Relaxed point defects in PbTi2O6 (Pbcn)

Each is one defect in a periodic cell, named by the atoms that it adds and removes. Nearby atoms may have rearranged, and its site needn't be the most stable one. Unless it was free, the lattice is the bulk crystal's, which may come from another functional.

Ti in place of one O atom (O95Pb16Ti33, charge +2), loosely relaxed in r2SCAN:
144
Lattice="0 -11.3411 0 0 -5.6705 10.1296 -14.1066 0 0" pbc="T T T"
O -1.302 -8.993 0.13
O -1.268 -3.355 0.141
O -5.581 -0.512 0.1
O -5.682 -6.183 0.201
O -1.139 -0.674 0.442
O -10.717 -9.19 0.474
O -5.882 -9.199 0.48
O -10.473 -6.418 0.521
O -1.177 -6.315 0.514
O -10.676 -3.55 0.517
O -5.874 -3.442 0.527
O -10.387 -0.758 0.576
Ti -4.546 -10.465 1.041
Ti -4.67 -4.669 1.14
Ti -2.376 -1.943 1.115
Ti -9.637 -10.411 1.151
Pb -0.048 -10.27 1.238
Ti -2.451 -7.579 1.157
Pb -7.033 -7.432 1.268
Ti -9.421 -4.714 1.317
Pb -0.003 -4.574 1.294
Ti -11.698 -7.54 1.353
Ti -11.705 -1.918 1.395
Pb -7.203 -1.439 1.409
O -3.457 -12.083 1.966
O -3.39 -9.229 1.963
O -3.572 -6.369 1.99
O -3.36 -3.559 1.97
O -12.903 -12.007 2.091
O -8.397 -9.301 2.094
O -12.898 -6.37 2.105
O -8.261 -3.58 2.109
O -12.716 -9.078 2.302
O -8.438 -6.232 2.326
O -12.712 -3.36 2.333
O -5.531 -11.073 2.508
O -1.315 -8.063 2.666
O -5.657 -5.151 2.704
O -1.276 -2.413 2.663
O -5.779 -7.777 2.928
O -10.388 -10.677 3.027
O -1.174 -10.73 2.994
O -1.163 -5.054 3.016
O -10.534 -4.963 3.029
O -10.548 -7.922 3.113
O -5.716 -2.293 3.072
O -10.673 -2.113 3.073
Ti -4.544 -12.382 3.594
Ti -4.571 -6.583 3.647
Ti -2.435 -9.475 3.657
Ti -2.423 -3.785 3.667
Pb -0.066 -12.487 3.811
Ti -9.199 -9.186 3.817
Pb -0.072 -6.808 3.796
Pb -6.986 -3.907 3.782
Pb -6.471 -9.767 3.919
Ti -11.946 -9.477 3.938
Ti -9.531 -6.301 3.902
Ti -11.737 -3.768 3.957
Ti -9.688 -12.331 4.168
O -3.319 -13.493 4.517
O -8.194 -13.377 4.535
O -3.655 -10.599 4.506
O -3.375 -7.8 4.492
O -3.618 -4.95 4.519
O -8.33 -7.762 4.606
O -12.932 -5.034 4.588
O -12.985 -10.745 4.653
O -8.63 -10.764 4.82
O -12.739 -8.014 4.832
O -12.757 -13.663 4.876
O -8.426 -5.067 4.859
O -5.664 -11.794 5.198
O -1.312 -9.002 5.185
O -5.707 -6.155 5.202
O -1.31 -3.324 5.217
O -10.576 -9.244 5.417
O -1.206 -11.964 5.549
O -1.183 -6.335 5.535
O -10.505 -6.332 5.585
O -10.677 -3.521 5.584
O -5.874 -3.48 5.565
O -10.591 -12.059 5.703
O -5.589 -9.009 5.825
Ti -2.422 -13.243 6.221
Ti -2.448 -7.596 6.204
Ti -4.605 -4.739 6.207
Pb -6.977 -13.034 6.32
Ti -4.54 -10.416 6.294
Pb -0.055 -4.597 6.3
Pb -0.097 -10.207 6.409
Pb -6.98 -7.374 6.354
Ti -11.814 -13.263 6.534
Ti -11.67 -7.529 6.453
Ti -9.493 -4.662 6.493
Ti -9.475 -10.402 6.587
O -3.395 -14.899 7.034
O -3.62 -6.398 6.999
O -8.225 -14.797 7.132
O -3.615 -12.083 7.091
O -8.172 -9.198 7.083
O -3.276 -9.25 7.071
O -12.908 -6.34 7.105
O -12.984 -12.016 7.176
O -12.666 -9.079 7.334
O -12.78 -14.739 7.393
O -8.452 -11.89 7.358
O -8.416 -6.187 7.356
O -1.32 -13.707 7.744
O -1.263 -8.083 7.72
O -5.678 -5.2 7.746
O -5.702 -10.882 7.791
O -10.713 -13.489 8.138
O -5.859 -13.537 8.077
O -1.198 -10.773 8.119
O -5.867 -7.856 8.122
O -10.669 -7.835 8.054
O -1.159 -5.06 8.053
O -10.486 -4.957 8.119
O -10.476 -10.662 8.169
Ti -2.388 -15.128 8.714
Pb -6.999 -15.301 8.834
Ti -4.612 -12.298 8.792
Ti -2.416 -9.482 8.79
Pb -0.011 -6.824 8.834
Ti -4.595 -6.651 8.754
Ti -11.738 -15.164 8.924
Pb -0.055 -12.486 8.92
Pb -6.986 -9.598 8.909
Ti -9.408 -6.717 8.924
Ti -9.475 -12.343 8.981
Ti -11.708 -9.465 9.004
O -3.532 -16.345 9.519
O -8.271 -7.923 9.547
O -3.398 -13.498 9.585
O -3.641 -10.648 9.58
O -3.347 -7.845 9.558
O -12.912 -16.391 9.662
O -8.231 -13.563 9.686
O -12.926 -10.689 9.681
O -8.41 -16.516 9.901
O -12.729 -13.663 9.945
O -8.405 -10.857 9.898
O -12.686 -7.968 9.907

Ti in place of one O atom (O95Pb16Ti33, charge +4), loosely relaxed in r2SCAN:
144
Lattice="0 -11.3411 0 0 -5.6705 10.1296 -14.1066 0 0" pbc="T T T"
O -1.376 -3.262 0.145
O -1.396 -8.987 0.152
O -5.679 -6.182 0.183
O -5.713 -0.509 0.162
O -5.878 -9.159 0.455
O -10.443 -6.331 0.478
O -1.148 -6.323 0.495
O -10.663 -3.567 0.492
O -5.858 -3.463 0.478
O -10.473 -0.711 0.523
O -1.125 -0.555 0.493
O -10.77 -9.231 0.618
Ti -4.678 -10.438 1.099
Ti -2.418 -7.551 1.071
Ti -4.603 -4.703 1.138
Pb -14.072 -4.464 1.113
Ti -2.382 -1.762 1.104
Pb -13.81 -10.095 1.174
Ti -11.558 -7.455 1.274
Pb -7.038 -7.394 1.256
Pb -7.052 -1.723 1.274
Ti -9.457 -10.413 1.359
Ti -9.436 -4.694 1.37
Ti -11.678 -1.906 1.375
O -3.642 -12.005 2.001
O -8.242 -9.165 2.043
O -3.452 -9.176 1.964
O -12.896 -6.368 1.998
O -3.59 -6.381 1.989
O -3.447 -3.504 1.981
O -12.904 -12.125 2.122
O -8.212 -3.492 2.065
O -8.417 -11.85 2.339
O -8.438 -6.21 2.319
O -12.703 -3.417 2.35
O -5.705 -10.845 2.699
O -5.685 -5.186 2.697
O -1.409 -2.264 2.674
O -1.186 -8.006 2.81
O -1.182 -4.888 2.856
O -10.753 -7.893 3.021
O -5.852 -7.862 2.995
O -10.461 -4.998 3.05
O -10.631 -2.171 3.048
O -5.883 -2.207 3.002
O -10.472 -10.666 3.061
O -1.263 -10.605 3.201
Ti -4.636 -6.588 3.642
Ti -2.488 -3.719 3.638
Ti -4.667 -12.317 3.659
Ti -2.802 -9.443 3.654
Pb -0.023 -12.558 3.817
Pb -7.049 -9.619 3.778
Ti -0.17 -9.226 3.849
Pb -14.069 -6.347 3.762
Pb -7.04 -3.986 3.792
Ti -9.444 -12.325 3.921
Ti -9.468 -6.602 3.901
Ti -11.594 -3.728 3.889
Ti -11.352 -9.422 4.05
O -12.97 -10.539 4.441
O -3.419 -13.459 4.521
O -3.397 -7.829 4.518
O -3.606 -4.962 4.499
O -8.22 -13.554 4.585
O -3.716 -10.676 4.554
O -12.868 -8.062 4.564
O -8.254 -7.868 4.566
O -12.875 -4.9 4.709
O -12.657 -13.615 4.874
O -8.406 -10.834 4.859
O -8.409 -5.21 4.857
O -5.708 -11.848 5.245
O -5.662 -6.186 5.228
O -1.315 -3.285 5.166
O -1.308 -9.063 5.28
O -5.88 -9.152 5.525
O -1.188 -6.28 5.507
O -5.844 -3.503 5.497
O -10.46 -12.017 5.583
O -1.131 -11.984 5.569
O -10.617 -9.175 5.646
O -10.511 -6.401 5.557
O -10.627 -3.52 5.602
Ti -2.466 -13.235 6.222
Ti -2.41 -7.5 6.238
Ti -4.594 -4.719 6.192
Pb -7 -13.112 6.299
Ti -4.681 -10.382 6.271
Pb -7.045 -7.385 6.299
Ti -11.613 -13.236 6.442
Ti -9.453 -4.729 6.437
Pb -0.057 -4.455 6.409
Ti -9.358 -10.458 6.485
Ti -11.675 -7.508 6.52
Pb -0.01 -10.37 6.561
O -3.397 -14.867 7.026
O -3.41 -9.202 7.031
O -3.609 -6.364 7.043
O -8.199 -14.846 7.099
O -3.634 -12.042 7.052
O -8.204 -9.165 7.13
O -12.983 -6.362 7.06
O -12.901 -12.042 7.17
O -12.705 -9.042 7.33
O -12.695 -14.672 7.418
O -8.363 -11.877 7.385
O -8.415 -6.208 7.393
O -1.318 -13.74 7.732
O -1.327 -8.037 7.732
O -5.706 -10.832 7.796
O -5.672 -5.164 7.751
O -5.861 -7.861 8.045
O -10.629 -13.479 8.136
O -5.856 -13.537 8.059
O -10.427 -10.642 8.116
O -10.723 -7.773 8.12
O -1.2 -5.061 8.082
O -10.424 -4.979 8.098
O -1.246 -10.763 8.187
Ti -4.652 -12.286 8.747
Ti -2.483 -9.426 8.748
Ti -4.644 -6.622 8.721
Pb -7.032 -15.301 8.842
Ti -2.425 -15.14 8.788
Ti -11.628 -15.166 8.938
Pb -0.014 -12.571 8.901
Ti -9.408 -12.311 8.932
Pb -7.039 -9.591 8.888
Pb -0.012 -6.818 8.874
Ti -11.63 -9.486 8.96
Ti -9.456 -6.611 8.991
O -12.831 -16.448 9.488
O -3.652 -16.31 9.589
O -3.413 -13.438 9.582
O -12.899 -10.738 9.58
O -3.649 -10.615 9.588
O -3.406 -7.762 9.555
O -8.223 -13.551 9.651
O -8.233 -7.851 9.665
O -8.427 -16.491 9.921
O -8.381 -10.844 9.938
O -12.765 -8.069 9.941
O -12.719 -13.723 9.973

Ti in place of one O atom (O95Pb16Ti33, charge +6), loosely relaxed in r2SCAN:
144
Lattice="0 -11.3411 0 0 -5.6705 10.1296 -14.1066 0 0" pbc="T T T"
O -5.679 -0.545 0.123
O -1.344 -9.017 0.168
O -5.693 -6.213 0.176
O -1.341 -3.345 0.184
O -5.883 -9.171 0.527
O -10.464 -6.402 0.534
O -1.153 -6.342 0.497
O -10.684 -3.512 0.507
O -5.877 -3.512 0.459
O -10.451 -0.676 0.487
O -1.192 -0.656 0.49
O -10.662 -9.257 0.594
Ti -9.365 -10.515 1.089
Ti -4.554 -10.417 1.066
Ti -2.426 -7.572 1.148
Ti -4.635 -4.724 1.13
Ti -2.409 -1.926 1.149
Pb -14.069 -4.557 1.235
Pb -0.032 -10.25 1.265
Ti -11.676 -7.575 1.349
Pb -7.034 -7.386 1.349
Ti -9.429 -4.657 1.306
Pb -7.026 -1.714 1.285
Ti -11.7 -1.873 1.363
O -3.605 -12.054 1.981
O -3.428 -9.242 1.98
O -3.631 -6.407 1.996
O -3.44 -3.546 1.989
O -12.879 -11.953 2.106
O -12.893 -6.359 2.1
O -8.216 -3.484 2.094
O -8.607 -11.858 2.342
O -8.373 -9.269 2.31
O -8.479 -6.167 2.35
O -12.758 -3.299 2.33
O -12.728 -9.059 2.353
O -5.765 -11.074 2.491
O -5.731 -5.275 2.647
O -1.362 -8.032 2.714
O -1.378 -2.334 2.717
O -1.21 -4.989 2.929
O -1.193 -10.711 3.005
O -5.875 -7.948 3.041
O -10.55 -4.869 3.011
O -5.83 -2.257 2.975
O -10.708 -2.083 3.068
O -10.635 -7.902 3.158
Ti -4.537 -12.366 3.625
Ti -2.427 -9.47 3.68
Ti -4.584 -6.642 3.675
Ti -2.45 -3.783 3.662
Pb -0.044 -12.452 3.805
Pb -0.132 -6.66 3.756
Pb -6.925 -3.987 3.793
Pb -6.57 -9.876 3.876
Ti -9.588 -6.143 3.923
Ti -9.398 -12.496 3.98
Ti -9.291 -8.956 3.956
Ti -11.79 -3.681 3.964
Ti -12.136 -9.231 4.089
O -3.433 -13.51 4.53
O -3.731 -10.635 4.459
O -3.415 -7.822 4.52
O -3.648 -4.998 4.491
O -8.129 -13.554 4.625
O -8.278 -7.691 4.605
O -12.98 -4.966 4.599
O -13.019 -10.681 4.669
O -8.552 -10.631 4.654
O -12.755 -13.613 4.902
O -8.445 -5.028 4.885
O -12.896 -7.868 4.959
O -5.782 -11.759 5.126
O -1.389 -9.051 5.25
O -5.743 -6.142 5.181
O -1.369 -3.343 5.219
O -10.629 -9.312 5.343
O -1.222 -11.992 5.543
O -5.822 -3.471 5.545
O -10.438 -12.055 5.565
O -5.825 -9.103 5.633
O -10.545 -6.332 5.578
O -1.202 -6.297 5.551
O -10.679 -3.503 5.597
Ti -2.414 -13.262 6.22
Ti -2.414 -7.57 6.2
Ti -4.577 -4.753 6.208
Ti -4.524 -10.445 6.285
Pb -6.923 -13.057 6.357
Pb -0.1 -10.24 6.44
Pb -6.973 -7.348 6.374
Pb -0.032 -4.506 6.362
Ti -11.678 -13.198 6.5
Ti -11.726 -7.428 6.547
Ti -9.479 -4.604 6.544
Ti -9.487 -10.516 6.591
O -3.651 -12.061 7.017
O -3.642 -6.409 7.023
O -3.411 -14.906 7.054
O -8.249 -9.185 7.078
O -3.405 -9.227 7.075
O -8.19 -14.787 7.185
O -12.941 -11.998 7.167
O -12.918 -6.253 7.197
O -12.672 -9.036 7.331
O -8.455 -6.202 7.336
O -12.715 -14.687 7.429
O -8.409 -11.889 7.369
O -5.708 -10.901 7.746
O -1.309 -8.069 7.745
O -5.711 -5.246 7.72
O -1.334 -13.719 7.752
O -5.798 -13.551 8.072
O -10.658 -13.48 8.145
O -1.23 -10.759 8.134
O -10.485 -10.66 8.13
O -5.848 -7.921 8.08
O -10.666 -7.828 8.085
O -1.195 -5.05 8.072
O -10.445 -4.97 8.16
Ti -2.418 -15.125 8.74
Ti -4.608 -6.67 8.735
Pb -6.896 -15.255 8.842
Ti -4.594 -12.274 8.806
Pb -7.029 -9.637 8.83
Ti -2.431 -9.45 8.786
Pb -0.017 -12.506 8.889
Pb -0.063 -6.796 8.881
Ti -9.437 -6.697 8.896
Ti -11.703 -15.166 9.003
Ti -9.447 -12.372 9.043
Ti -11.719 -9.453 8.979
O -3.646 -16.332 9.541
O -3.394 -13.491 9.578
O -12.922 -10.698 9.636
O -3.643 -10.659 9.584
O -3.388 -7.827 9.574
O -12.933 -16.371 9.678
O -8.216 -7.858 9.661
O -8.295 -16.524 9.848
O -8.211 -13.573 9.757
O -8.422 -10.829 9.902
O -12.732 -7.979 9.907
O -12.704 -13.678 9.963

Ti in place of one O atom (O95Pb16Ti33, charge -2), loosely relaxed in r2SCAN:
144
Lattice="0 -11.3411 0 0 -5.6705 10.1296 -14.1066 0 0" pbc="T T T"
O -5.784 -6.172 0.138
O -1.448 -3.433 0.118
O -5.721 -0.53 0.158
O -1.203 -0.841 0.342
O -5.87 -9.167 0.471
O -1.199 -6.259 0.487
O -5.905 -3.481 0.468
O -10.707 -9.292 0.623
O -10.448 -6.414 0.564
O -10.669 -3.602 0.561
O -10.367 -0.744 0.554
Pb -0.021 -10.284 0.997
Ti -2.492 -1.931 1.038
Ti -4.673 -10.456 1.108
Ti -2.418 -7.553 1.114
Ti -4.653 -4.756 1.082
Pb -14.055 -4.45 1.193
Pb -7.065 -7.399 1.285
Pb -7.089 -1.722 1.25
Ti -9.454 -10.448 1.357
Ti -11.728 -7.506 1.358
Ti -9.499 -4.733 1.431
Ti -11.686 -1.852 1.428
O -3.467 -9.23 1.942
O -3.688 -6.379 1.943
O -12.827 -6.229 1.94
O -3.552 -3.574 1.944
O -3.644 -12.035 1.966
O -12.698 -11.921 2.02
O -8.241 -9.172 2.073
O -8.254 -3.475 2.084
O -8.384 -11.847 2.4
O -8.391 -6.163 2.38
O -12.754 -3.303 2.448
O -12.667 -8.997 2.593
O -1.351 -8.036 2.595
O -1.526 -2.38 2.568
O -5.724 -10.841 2.678
O -5.761 -5.182 2.668
O -1.203 -4.914 2.894
O -5.88 -7.872 2.994
O -10.56 -7.698 3.04
O -5.892 -2.185 2.963
O -10.414 -10.634 3.138
O -10.445 -4.936 3.146
O -10.626 -2.114 3.114
O -1.113 -10.414 3.314
Ti -4.654 -12.292 3.628
Ti -4.683 -6.541 3.636
Ti -2.485 -3.733 3.595
Ti -2.725 -9.34 3.668
Pb -0.062 -12.601 3.771
Pb -7.057 -9.631 3.794
Ti -0.075 -8.947 3.751
Pb -7.032 -3.921 3.782
Ti -11.205 -9.155 3.885
Ti -9.452 -12.286 3.971
Ti -9.39 -6.46 4.006
Pb -14.011 -6.315 3.958
Ti -11.613 -3.638 4.015
O -3.501 -13.493 4.452
O -3.72 -10.631 4.484
O -3.499 -7.763 4.481
O -3.692 -4.961 4.469
O -8.22 -13.541 4.616
O -8.239 -7.855 4.593
O -12.917 -4.717 4.815
O -8.362 -10.852 4.928
O -8.341 -5.152 4.927
O -12.515 -13.587 5.008
O -12.69 -8.431 4.973
O -1.367 -8.714 5.114
O -1.366 -3.271 5.128
O -5.723 -11.858 5.201
O -5.734 -6.187 5.218
O -5.879 -9.167 5.517
O -5.87 -3.488 5.517
O -10.439 -12.02 5.646
O -1.511 -11.917 5.586
O -10.485 -6.411 5.623
O -10.54 -9.21 5.666
O -1.376 -6.064 5.718
O -10.53 -3.551 5.661
Ti -2.495 -13.208 6.143
Ti -4.658 -10.429 6.242
Ti -2.4 -7.459 6.202
Ti -4.644 -4.758 6.188
Pb -7.028 -13.07 6.331
Pb -13.957 -10.442 6.323
Pb -7.041 -7.438 6.328
Ti -11.586 -13.285 6.549
Ti -9.419 -10.47 6.516
Ti -11.69 -7.648 6.533
Ti -9.435 -4.753 6.522
Pb -0.142 -4.351 6.505
O -3.456 -14.95 7.038
O -3.419 -9.268 6.98
O -13.004 -6.41 6.954
O -3.731 -6.401 7.04
O -8.2 -14.835 7.145
O -3.756 -12.075 7.052
O -8.223 -9.184 7.163
O -12.871 -12.168 7.308
O -8.366 -6.226 7.426
O -12.632 -14.763 7.453
O -8.379 -11.889 7.464
O -1.309 -13.775 7.628
O -12.713 -8.968 7.569
O -5.77 -10.847 7.742
O -1.402 -8.038 7.734
O -5.722 -5.187 7.759
O -5.898 -13.565 8.058
O -1.179 -10.769 8.086
O -5.889 -7.914 8.06
O -10.585 -13.554 8.237
O -10.463 -10.69 8.156
O -10.658 -7.801 8.179
O -10.359 -5.001 8.17
O -1.164 -5.036 8.225
Ti -2.527 -15.125 8.734
Ti -4.669 -12.297 8.729
Ti -2.416 -9.551 8.655
Ti -4.658 -6.675 8.707
Pb -14.04 -6.939 8.772
Pb -7.03 -15.309 8.865
Pb -0.091 -12.577 8.931
Pb -7.073 -9.669 8.9
Ti -11.639 -15.227 9.025
Ti -9.455 -12.334 9.032
Ti -11.662 -9.525 9.025
Ti -9.457 -6.647 8.995
O -12.725 -16.596 9.421
O -3.694 -10.67 9.538
O -3.5 -7.874 9.502
O -3.642 -16.354 9.589
O -3.542 -13.484 9.55
O -12.918 -10.76 9.64
O -8.228 -13.579 9.701
O -8.231 -7.902 9.661
O -8.35 -16.533 9.975
O -12.771 -13.788 10.003
O -8.425 -10.86 9.993
O -12.793 -8.105 10.045
O -1.451 -14.455 10.108

Ti in place of one O atom (O95Pb16Ti33, charge +3, atomic moments summing to 0.9 μB), loosely relaxed in r2SCAN:
144
Lattice="0 -11.3411 0 0 -5.6705 10.1296 -14.1066 0 0" pbc="T T T"
O -1.306 -8.998 0.136
O -5.585 -0.518 0.11
O -5.684 -6.195 0.203
O -1.288 -3.357 0.151
O -1.151 -0.677 0.442
O -10.697 -9.187 0.484
O -5.873 -9.194 0.475
O -10.475 -6.41 0.513
O -1.175 -6.318 0.512
O -10.674 -3.541 0.515
O -5.876 -3.449 0.528
O -10.38 -0.741 0.589
Ti -4.549 -10.454 1.027
Ti -4.673 -4.676 1.142
Ti -2.39 -1.937 1.12
Ti -9.618 -10.41 1.16
Pb -0.052 -10.277 1.238
Ti -2.446 -7.581 1.157
Ti -11.702 -7.533 1.344
Pb -7.023 -7.44 1.288
Ti -9.42 -4.713 1.307
Pb -0.001 -4.57 1.291
Ti -11.707 -1.915 1.397
Pb -7.217 -1.446 1.412
O -3.506 -12.08 1.966
O -3.395 -9.24 1.964
O -3.588 -6.388 1.997
O -3.37 -3.564 1.977
O -12.908 -12.007 2.095
O -12.9 -6.364 2.101
O -8.258 -3.589 2.108
O -8.318 -9.356 2.172
O -12.726 -9.074 2.296
O -8.439 -6.24 2.32
O -12.712 -3.353 2.335
O -5.586 -11.051 2.528
O -1.324 -8.062 2.675
O -5.675 -5.189 2.698
O -1.295 -2.405 2.666
O -10.396 -10.668 3.03
O -1.181 -10.737 2.994
O -5.8 -7.838 2.968
O -1.164 -5.052 3.011
O -10.528 -4.962 3.03
O -10.554 -7.912 3.1
O -5.712 -2.3 3.058
O -10.661 -2.105 3.075
Ti -4.542 -12.401 3.602
Ti -2.433 -9.482 3.659
Ti -4.568 -6.59 3.66
Ti -2.425 -3.795 3.663
Pb -0.07 -12.495 3.815
Ti -9.262 -9.15 3.824
Pb -0.069 -6.804 3.793
Pb -6.977 -3.912 3.776
Pb -6.451 -9.778 3.928
Ti -11.975 -9.487 3.932
Ti -9.52 -6.276 3.897
Ti -11.738 -3.762 3.96
Ti -9.663 -12.315 4.133
O -3.331 -13.5 4.524
O -8.183 -13.371 4.519
O -3.663 -10.604 4.513
O -3.386 -7.807 4.501
O -3.622 -4.963 4.515
O -8.277 -7.802 4.578
O -12.929 -5.031 4.589
O -12.997 -10.754 4.657
O -8.536 -10.71 4.773
O -12.741 -8.017 4.831
O -12.744 -13.656 4.875
O -8.411 -5.077 4.865
O -5.681 -11.79 5.184
O -1.323 -9.007 5.194
O -5.703 -6.159 5.208
O -1.309 -3.323 5.213
O -10.575 -9.261 5.408
O -1.181 -6.332 5.534
O -1.208 -11.969 5.552
O -10.485 -6.352 5.58
O -10.672 -3.525 5.583
O -5.871 -3.483 5.56
O -10.546 -12.048 5.676
O -5.664 -9.041 5.771
Ti -2.413 -13.252 6.221
Ti -2.444 -7.585 6.205
Ti -4.604 -4.74 6.212
Pb -6.978 -13.042 6.312
Ti -4.517 -10.45 6.305
Pb -0.046 -4.588 6.303
Pb -0.099 -10.207 6.413
Pb -6.991 -7.359 6.356
Ti -11.788 -13.251 6.528
Ti -11.673 -7.527 6.456
Ti -9.494 -4.661 6.499
Ti -9.455 -10.402 6.591
O -3.392 -14.899 7.036
O -3.616 -6.392 7.006
O -8.228 -14.79 7.129
O -3.623 -12.079 7.074
O -8.181 -9.184 7.093
O -3.322 -9.239 7.069
O -12.908 -6.336 7.103
O -12.971 -12.012 7.172
O -12.668 -9.073 7.334
O -12.764 -14.727 7.388
O -8.439 -11.882 7.356
O -8.417 -6.179 7.364
O -1.317 -13.705 7.748
O -1.277 -8.084 7.725
O -5.682 -5.201 7.749
O -5.698 -10.88 7.788
O -10.701 -13.481 8.134
O -5.86 -13.536 8.072
O -1.212 -10.767 8.117
O -5.854 -7.868 8.097
O -10.673 -7.828 8.057
O -1.156 -5.056 8.053
O -10.484 -4.953 8.121
O -10.467 -10.65 8.155
Ti -2.382 -15.125 8.715
Pb -7.001 -15.293 8.829
Ti -4.619 -12.302 8.798
Ti -2.426 -9.476 8.797
Pb -0.014 -6.82 8.833
Ti -4.603 -6.648 8.757
Ti -11.736 -15.159 8.927
Pb -0.049 -12.477 8.914
Pb -6.981 -9.592 8.908
Ti -9.41 -6.711 8.929
Ti -9.462 -12.342 8.986
Ti -11.703 -9.458 9
O -3.541 -16.337 9.525
O -8.268 -7.916 9.545
O -3.396 -13.496 9.582
O -3.647 -10.649 9.584
O -3.356 -7.842 9.563
O -12.912 -16.387 9.661
O -8.231 -13.568 9.705
O -12.929 -10.681 9.675
O -8.401 -16.509 9.906
O -12.724 -13.66 9.94
O -8.403 -10.854 9.892
O -12.688 -7.963 9.908

Ti in place of one O atom (O95Pb16Ti33, charge +5, atomic moments summing to 0.8 μB), loosely relaxed in r2SCAN:
144
Lattice="0 -11.3411 0 0 -5.6705 10.1296 -14.1066 0 0" pbc="T T T"
O -1.396 -8.982 0.137
O -1.386 -3.285 0.128
O -5.676 -6.184 0.18
O -5.71 -0.508 0.159
O -1.168 -0.615 0.428
O -5.872 -9.156 0.453
O -10.449 -6.325 0.483
O -1.145 -6.317 0.506
O -10.675 -3.548 0.51
O -5.862 -3.466 0.477
O -10.469 -0.709 0.528
O -10.756 -9.225 0.628
Ti -4.682 -10.437 1.093
Pb -14.031 -10.247 1.102
Ti -2.429 -7.523 1.067
Ti -4.614 -4.705 1.128
Pb -14.056 -4.444 1.115
Ti -2.435 -1.822 1.103
Ti -11.558 -7.446 1.291
Pb -7.037 -7.388 1.259
Pb -7.055 -1.718 1.272
Ti -9.443 -10.401 1.362
Ti -9.438 -4.689 1.372
Ti -11.662 -1.887 1.365
O -3.639 -12.009 1.989
O -8.231 -9.157 2.047
O -3.431 -9.176 1.952
O -3.588 -6.379 1.99
O -12.877 -6.326 2.011
O -3.445 -3.499 1.97
O -12.913 -12.029 2.09
O -8.218 -3.485 2.066
O -8.411 -11.845 2.344
O -8.442 -6.201 2.322
O -12.736 -3.345 2.375
O -5.696 -10.84 2.696
O -5.687 -5.186 2.694
O -1.412 -2.256 2.667
O -1.125 -8.018 2.799
O -1.186 -4.877 2.849
O -10.756 -7.888 3.027
O -5.85 -7.861 2.993
O -5.879 -2.206 2.995
O -10.648 -2.142 3.047
O -10.45 -10.657 3.071
O -1.184 -10.584 3.12
O -10.469 -4.977 3.051
Ti -2.791 -9.434 3.635
Ti -4.645 -6.583 3.644
Ti -2.484 -3.715 3.645
Ti -4.663 -12.316 3.652
Pb -14.105 -12.564 3.793
Pb -7.045 -9.621 3.779
Pb -14.066 -6.322 3.759
Pb -7.043 -3.978 3.787
Ti -9.438 -12.315 3.928
Ti -0.138 -9.184 3.914
Ti -9.459 -6.589 3.908
Ti -11.588 -3.716 3.898
Ti -11.325 -9.42 4.064
O -12.945 -10.518 4.436
O -3.414 -13.456 4.519
O -3.693 -10.674 4.533
O -3.382 -7.832 4.496
O -3.61 -4.962 4.494
O -8.219 -13.551 4.588
O -12.848 -8.036 4.588
O -8.256 -7.862 4.567
O -12.876 -4.88 4.715
O -12.657 -13.599 4.894
O -8.4 -10.833 4.867
O -8.415 -5.197 4.859
O -5.7 -11.848 5.236
O -5.662 -6.192 5.23
O -1.316 -3.291 5.166
O -1.313 -9.102 5.273
O -1.119 -11.974 5.539
O -5.875 -9.152 5.518
O -1.182 -6.292 5.507
O -5.849 -3.503 5.494
O -10.458 -12.018 5.598
O -10.51 -6.393 5.562
O -10.634 -3.513 5.611
O -10.607 -9.17 5.668
Ti -2.45 -13.221 6.209
Ti -2.424 -7.498 6.229
Ti -4.606 -4.722 6.182
Pb -6.998 -13.108 6.298
Ti -4.678 -10.388 6.258
Pb -7.049 -7.393 6.302
Ti -9.453 -4.727 6.448
Pb -0.049 -4.445 6.422
Ti -11.605 -13.241 6.463
Ti -9.355 -10.467 6.494
Ti -11.664 -7.504 6.518
Pb -14.098 -10.399 6.584
O -3.4 -14.867 7.02
O -3.629 -12.043 7.044
O -3.412 -9.205 7.013
O -3.609 -6.365 7.04
O -8.206 -14.842 7.106
O -8.2 -9.169 7.135
O -12.973 -6.351 7.056
O -12.895 -12.058 7.202
O -12.717 -9.033 7.345
O -8.363 -11.884 7.395
O -8.421 -6.207 7.392
O -12.698 -14.67 7.454
O -1.312 -13.741 7.719
O -1.335 -8.063 7.709
O -5.676 -5.166 7.744
O -5.7 -10.834 7.789
O -5.866 -7.862 8.042
O -5.853 -13.539 8.054
O -10.427 -10.644 8.124
O -10.726 -7.773 8.128
O -1.2 -5.065 8.087
O -10.437 -4.978 8.112
O -10.65 -13.486 8.179
O -1.254 -10.793 8.187
Ti -2.452 -15.151 8.736
Ti -4.648 -12.285 8.736
Ti -2.487 -9.449 8.733
Ti -4.65 -6.624 8.717
Pb -7.03 -15.299 8.842
Pb -0.002 -6.87 8.828
Pb -0.007 -12.606 8.933
Ti -9.405 -12.313 8.945
Pb -7.036 -9.598 8.887
Ti -11.625 -15.175 8.972
Ti -11.626 -9.491 8.965
Ti -9.447 -6.615 8.988
O -12.843 -16.479 9.519
O -3.427 -7.787 9.543
O -3.652 -16.307 9.575
O -3.396 -13.436 9.575
O -12.894 -10.745 9.583
O -3.655 -10.626 9.584
O -8.221 -13.551 9.659
O -8.233 -7.854 9.665
O -8.421 -16.493 9.922
O -8.385 -10.842 9.942
O -12.775 -8.076 9.957
O -12.767 -13.779 10.062
